Relaxed crystal structures

Li4C3 (C2/m), relaxed in r2SCAN:
{"group": "C2/m", "cell": {"a": 6.566, "b": 3.801, "c": 6.211, "beta": 118.04}, "sites": [["Li", "4i", 0.213, 0, 0.6141], ["Li", "4i", 0.3609, 0, 0.1582], ["C", "2a", 0, 0, 0], ["C", "4i", 0.035, 0, 0.2294]]}
